Relaxed surfaces of Sc2SiAs (Cmcm)

Miller indices refer to the conventional cell with roughly a = 3.9 Å, b = 20.9 Å, c = 3.8 Å. A slab's termination, or an adsorbate's site, needn't be the most stable one. Unless it was free, the lattice is the bulk crystal's, which may come from another functional.

A (010) slab with O added as an adsorbate (4 As, 1 O, 8 Sc and 4 Si atoms), relaxed in r2SCAN with the first 8 atoms held:
17
Lattice="3.7462 3.9683 0 -3.7462 3.9683 0 0 0 22.7466" pbc="T T F"
As -2.81 3.968 6.107
As 0.937 3.968 6.107
Sc -0.937 1.984 6.455
Sc -0.937 5.952 6.455
Sc -2.81 3.968 8.791
Sc 0.937 3.968 8.791
Si -0.937 1.984 9.313
Si -0.937 5.952 9.313
Si 0.956 1.986 10.945
Si 0.917 5.954 10.945
Sc 2.81 3.983 11.408
Sc -0.937 3.942 11.459
Sc 1.211 2.069 13.886
Sc 0.663 6.037 13.886
As -0.937 3.782 14.083
As 2.81 4.429 14.094
O -0.937 6.698 14.937

A (010) slab with O added as an adsorbate (4 As, 1 O, 8 Sc and 4 Si atoms), relaxed in r2SCAN with the first 8 atoms held:
17
Lattice="3.7462 3.9683 0 -3.7462 3.9683 0 0 0 22.7466" pbc="T T F"
As -2.81 3.968 6.107
As 0.937 3.968 6.107
Sc -0.937 1.984 6.455
Sc -0.937 5.952 6.455
Sc -2.81 3.968 8.791
Sc 0.937 3.968 8.791
Si -0.937 1.984 9.313
Si -0.937 5.952 9.313
Si 0.937 2.03 10.93
Si 0.937 5.907 10.93
Sc -0.981 3.969 11.453
Sc 2.854 3.969 11.453
Sc 0.937 2.378 13.885
Sc 0.937 5.562 13.884
As -1.502 3.97 14.145
As 3.375 3.97 14.145
O 0.937 3.97 14.961

A (010) slab (4 As, 8 Sc and 4 Si atoms), relaxed in r2SCAN with the first 8 atoms held:
16
Lattice="3.7462 3.9683 0 -3.7462 3.9683 0 0 0 22.7466" pbc="T T F"
As -2.81 3.968 6.107
As 0.937 3.968 6.107
Sc -0.937 1.984 6.455
Sc -0.937 5.952 6.455
Sc -2.81 3.968 8.791
Sc 0.937 3.968 8.791
Si -0.937 1.984 9.313
Si -0.937 5.952 9.313
Si 0.937 1.985 10.935
Si 0.937 5.954 10.935
Sc -0.937 3.969 11.454
Sc 2.81 3.97 11.453
Sc 0.937 1.987 13.791
Sc 0.936 5.956 13.791
As -0.937 3.971 14.141
As 2.81 3.971 14.14
